Relaxed structures from a DFT study of NH2 adsorbed on bare rutile TiO2(110)

They can include metastable forms and reference structures, such as a clean host or a free molecule. Learned potentials proposed many of the starting structures, and made any amorphous part.

A slab (H14NO78Ti36, net moment 1 μB), relaxed in r2SCAN+rVV10 with the first 54 atoms held:
129
Lattice="10.9719 0 0 3.3121 10.4601 0 0 0 27" pbc="T T F"
H 0.693 0.504 5
H 3.074 2.247 5
H 5.455 3.991 5
H 7.835 5.734 5
H 10.216 7.477 5
H 12.597 9.221 5
H 6.201 1.511 5.433
O 2.484 1.582 5.391
O 4.865 3.325 5.391
H 8.581 3.255 5.433
H 10.962 4.998 5.433
O 7.245 5.068 5.391
H 2.371 6.741 5.433
O 9.626 6.812 5.391
H 4.751 8.485 5.433
O 12.007 8.555 5.391
H 7.132 10.228 5.433
O 3.415 10.299 5.391
O 6.676 0.872 6.001
O 9.057 2.615 6.001
O 11.438 4.358 6.001
O 2.846 6.102 6.001
O 5.227 7.845 6.001
O 7.608 9.588 6.001
Ti 0 0 7.27
Ti 5.486 0 7.27
O 9.032 0.152 7.27
O 4.321 1.591 7.27
Ti 2.381 1.743 7.27
Ti 7.867 1.743 7.27
O 11.413 1.895 7.27
O 6.701 3.335 7.27
Ti 4.761 3.487 7.27
Ti 10.247 3.487 7.27
O 2.821 3.639 7.27
O 9.082 5.078 7.27
Ti 1.656 5.23 7.27
Ti 7.142 5.23 7.27
O 5.202 5.382 7.27
O 11.463 6.821 7.27
Ti 4.037 6.973 7.27
Ti 9.523 6.973 7.27
O 7.583 7.125 7.27
O 2.871 8.565 7.27
Ti 6.417 8.717 7.27
Ti 11.903 8.717 7.27
O 9.963 8.869 7.27
O 5.252 10.308 7.27
O 6.676 0.872 8.538
O 9.057 2.615 8.538
O 11.438 4.358 8.538
O 2.846 6.102 8.538
O 5.227 7.845 8.538
O 7.608 9.588 8.538
O 2.392 1.722 9.307
O 4.785 3.475 9.302
O 7.164 5.216 9.308
O 9.542 6.958 9.302
O 11.936 8.711 9.306
O 3.334 10.446 9.312
Ti 3.595 2.571 10.44
Ti 10.764 7.823 10.439
Ti 1.206 0.819 10.506
O 2.433 4.179 10.544
Ti 5.987 4.322 10.467
O 4.815 5.92 10.546
Ti 8.375 6.068 10.467
O 7.197 7.665 10.547
O 9.576 9.41 10.544
Ti 13.157 9.569 10.507
O 8.642 0.695 10.557
O 4.74 1.027 10.56
O 11.023 2.439 10.557
O 7.12 2.772 10.563
O 9.502 4.517 10.562
O 11.884 6.258 10.56
O 3.293 7.998 10.571
O 5.676 9.742 10.571
Ti 6.706 0.842 10.681
Ti 9.087 2.584 10.684
Ti 11.469 4.328 10.681
Ti 2.875 6.07 10.679
Ti 5.261 7.81 10.682
Ti 7.639 9.558 10.679
O 2.405 1.749 11.832
O 4.777 3.48 11.842
O 7.157 5.223 11.847
O 9.537 6.967 11.842
O 11.904 8.705 11.832
O 3.328 10.452 11.858
O 6.693 0.854 12.531
O 9.071 2.607 12.531
O 11.459 4.344 12.531
O 2.873 6.07 12.529
O 5.262 7.807 12.528
O 7.641 9.561 12.529
Ti 2.408 1.732 13.619
Ti 4.779 3.474 13.631
Ti 7.161 5.217 13.639
Ti 9.542 6.962 13.631
Ti 11.919 8.696 13.619
Ti 3.326 10.453 13.755
O 9.059 0.087 13.938
O 11.479 1.859 13.938
O 2.843 8.56 13.903
O 5.277 10.343 13.903
O 4.319 1.621 13.956
Ti 7.88 1.735 14.006
O 6.695 3.362 13.968
Ti 10.265 3.482 14.006
O 2.879 3.589 13.97
O 9.07 5.101 13.968
Ti 1.678 5.214 14.011
O 5.256 5.33 13.98
O 11.447 6.841 13.956
Ti 4.058 6.952 13.999
O 7.628 7.067 13.98
Ti 6.446 8.7 13.999
O 10.005 8.808 13.97
Ti 8.821 10.445 14.011
O 6.699 0.856 15.079
O 9.1 2.57 15.079
O 11.458 4.341 15.079
O 2.864 6.098 15.077
O 5.212 7.878 15.078
O 7.619 9.58 15.077
N 3.419 10.327 15.934
H 3.959 9.589 16.391
H 10.632 0.48 16.616

A slab (H14NO78Ti36, net moment 1 μB), relaxed in r2SCAN+rVV10 with the first 54 atoms held:
129
Lattice="10.9719 0 0 3.3121 10.4601 0 0 0 27" pbc="T T F"
H 0.693 0.504 5
H 3.074 2.247 5
H 5.455 3.991 5
H 7.835 5.734 5
H 10.216 7.477 5
H 12.597 9.221 5
H 6.201 1.511 5.433
O 2.484 1.582 5.391
O 4.865 3.325 5.391
H 8.581 3.255 5.433
H 10.962 4.998 5.433
O 7.245 5.068 5.391
H 2.371 6.741 5.433
O 9.626 6.812 5.391
H 4.751 8.485 5.433
O 12.007 8.555 5.391
H 7.132 10.228 5.433
O 3.415 10.299 5.391
O 6.676 0.872 6.001
O 9.057 2.615 6.001
O 11.438 4.358 6.001
O 2.846 6.102 6.001
O 5.227 7.845 6.001
O 7.608 9.588 6.001
Ti 0 0 7.27
Ti 5.486 0 7.27
O 9.032 0.152 7.27
O 4.321 1.591 7.27
Ti 2.381 1.743 7.27
Ti 7.867 1.743 7.27
O 11.413 1.895 7.27
O 6.701 3.335 7.27
Ti 4.761 3.487 7.27
Ti 10.247 3.487 7.27
O 2.821 3.639 7.27
O 9.082 5.078 7.27
Ti 1.656 5.23 7.27
Ti 7.142 5.23 7.27
O 5.202 5.382 7.27
O 11.463 6.821 7.27
Ti 4.037 6.973 7.27
Ti 9.523 6.973 7.27
O 7.583 7.125 7.27
O 2.871 8.565 7.27
Ti 6.417 8.717 7.27
Ti 11.903 8.717 7.27
O 9.963 8.869 7.27
O 5.252 10.308 7.27
O 6.676 0.872 8.538
O 9.057 2.615 8.538
O 11.438 4.358 8.538
O 2.846 6.102 8.538
O 5.227 7.845 8.538
O 7.608 9.588 8.538
O 2.391 1.723 9.306
O 4.784 3.476 9.302
O 7.162 5.218 9.308
O 9.541 6.959 9.302
O 11.934 8.712 9.306
O 3.333 10.448 9.312
Ti 3.593 2.573 10.44
Ti 10.763 7.823 10.44
Ti 1.205 0.82 10.506
O 2.432 4.18 10.546
Ti 5.987 4.321 10.467
O 4.814 5.921 10.548
Ti 8.373 6.07 10.467
O 7.196 7.666 10.548
O 9.575 9.411 10.546
Ti 13.154 9.572 10.506
O 8.64 0.696 10.558
O 4.739 1.028 10.559
O 11.022 2.44 10.558
O 7.119 2.773 10.561
O 9.501 4.518 10.561
O 11.883 6.26 10.559
O 3.292 8 10.57
O 5.674 9.744 10.57
Ti 6.704 0.842 10.681
Ti 9.087 2.585 10.684
Ti 11.467 4.33 10.681
Ti 2.875 6.072 10.68
Ti 5.259 7.811 10.684
Ti 7.637 9.559 10.68
O 2.406 1.748 11.832
O 4.776 3.481 11.842
O 7.157 5.223 11.847
O 9.537 6.967 11.842
O 11.905 8.703 11.832
O 3.327 10.453 11.857
O 6.689 0.858 12.53
O 9.067 2.611 12.53
O 11.457 4.349 12.53
O 2.87 6.075 12.53
O 5.259 7.811 12.529
O 7.637 9.564 12.53
Ti 2.405 1.736 13.619
Ti 4.778 3.475 13.631
Ti 7.16 5.218 13.639
Ti 9.54 6.963 13.631
Ti 11.916 8.7 13.619
Ti 3.329 10.45 13.754
O 9.053 0.089 13.929
O 11.478 1.865 13.929
O 2.842 8.566 13.913
O 5.271 10.344 13.911
O 4.318 1.624 13.957
Ti 7.878 1.735 14.005
O 6.694 3.364 13.968
Ti 10.263 3.482 14.004
O 2.877 3.591 13.969
O 9.067 5.102 13.968
Ti 1.674 5.217 14.011
O 5.253 5.332 13.979
O 11.444 6.843 13.957
Ti 4.056 6.952 14.003
O 7.626 7.07 13.979
Ti 6.444 8.701 14.002
O 10.004 8.81 13.969
Ti 8.818 10.448 14.011
O 6.698 0.858 15.079
O 9.101 2.567 15.079
O 11.455 4.342 15.078
O 2.861 6.099 15.078
O 5.213 7.876 15.079
O 7.617 9.582 15.077
N 3.359 10.408 15.938
H 3.874 9.707 16.474
H 10.536 0.607 16.551

A slab (H14NO78Ti36, net moment 1 μB), relaxed in r2SCAN+rVV10 with the first 54 atoms held:
129
Lattice="10.9719 0 0 3.3121 10.4601 0 0 0 27" pbc="T T F"
H 0.693 0.504 5
H 3.074 2.247 5
H 5.455 3.991 5
H 7.835 5.734 5
H 10.216 7.477 5
H 12.597 9.221 5
H 6.201 1.511 5.433
O 2.484 1.582 5.391
O 4.865 3.325 5.391
H 8.581 3.255 5.433
H 10.962 4.998 5.433
O 7.245 5.068 5.391
H 2.371 6.741 5.433
O 9.626 6.812 5.391
H 4.751 8.485 5.433
O 12.007 8.555 5.391
H 7.132 10.228 5.433
O 3.415 10.299 5.391
O 6.676 0.872 6.001
O 9.057 2.615 6.001
O 11.438 4.358 6.001
O 2.846 6.102 6.001
O 5.227 7.845 6.001
O 7.608 9.588 6.001
Ti 0 0 7.27
Ti 5.486 0 7.27
O 9.032 0.152 7.27
O 4.321 1.591 7.27
Ti 2.381 1.743 7.27
Ti 7.867 1.743 7.27
O 11.413 1.895 7.27
O 6.701 3.335 7.27
Ti 4.761 3.487 7.27
Ti 10.247 3.487 7.27
O 2.821 3.639 7.27
O 9.082 5.078 7.27
Ti 1.656 5.23 7.27
Ti 7.142 5.23 7.27
O 5.202 5.382 7.27
O 11.463 6.821 7.27
Ti 4.037 6.973 7.27
Ti 9.523 6.973 7.27
O 7.583 7.125 7.27
O 2.871 8.565 7.27
Ti 6.417 8.717 7.27
Ti 11.903 8.717 7.27
O 9.963 8.869 7.27
O 5.252 10.308 7.27
O 6.676 0.872 8.538
O 9.057 2.615 8.538
O 11.438 4.358 8.538
O 2.846 6.102 8.538
O 5.227 7.845 8.538
O 7.608 9.588 8.538
O 2.405 1.712 9.305
O 4.805 3.468 9.309
O 7.166 5.21 9.322
O 9.543 6.937 9.309
O 11.939 8.694 9.305
O 3.344 10.432 9.313
Ti 3.604 2.609 10.441
Ti 10.723 7.824 10.443
O 8.643 0.685 10.522
Ti 1.22 0.852 10.472
O 11.031 2.433 10.523
O 2.426 4.178 10.514
Ti 5.995 4.353 10.509
Ti 8.34 6.068 10.508
O 9.578 9.415 10.515
Ti 13.12 9.564 10.471
Ti 6.691 0.847 10.554
O 4.749 1.023 10.58
O 7.123 2.754 10.584
Ti 11.465 4.344 10.555
O 9.517 4.507 10.583
O 4.816 5.925 10.552
O 11.885 6.247 10.581
O 7.191 7.664 10.551
O 3.296 7.989 10.589
O 5.682 9.736 10.589
Ti 9.086 2.584 10.656
Ti 2.873 6.081 10.677
Ti 5.252 7.82 10.67
Ti 7.627 9.563 10.677
O 4.714 3.517 11.83
O 9.52 7.034 11.831
O 2.388 1.741 11.854
O 7.172 5.203 11.886
O 11.916 8.718 11.854
O 3.327 10.451 11.859
O 6.725 0.781 12.517
O 9.131 2.524 12.525
O 11.517 4.291 12.518
O 2.896 6.039 12.556
O 5.273 7.791 12.561
O 7.661 9.529 12.556
Ti 2.409 1.708 13.641
Ti 4.744 3.502 13.614
Ti 9.524 7.002 13.614
Ti 11.939 8.687 13.641
Ti 3.356 10.412 13.648
O 6.642 3.239 13.729
Ti 7.279 5.054 13.747
O 9.2 5.113 13.735
Ti 7.801 1.597 13.802
Ti 10.416 3.512 13.804
O 4.305 1.601 13.94
O 11.469 6.847 13.94
O 9.103 0.118 14.016
O 11.434 1.825 14.017
O 2.85 3.561 14.007
Ti 1.711 5.245 14.02
Ti 4.11 6.921 14.016
O 2.874 8.572 13.967
Ti 6.456 8.638 14.016
O 10.039 8.825 14.008
O 5.255 10.316 13.966
Ti 8.778 10.42 14.02
O 5.314 5.278 14.059
O 7.658 6.995 14.058
O 6.694 0.897 15.045
O 11.418 4.356 15.046
O 8.859 2.894 15.098
O 2.888 6.078 15.1
O 5.256 7.816 15.102
O 7.628 9.549 15.099
N 8.088 3.939 15.69
H 7.414 3.461 16.287
H 8.741 4.434 16.299
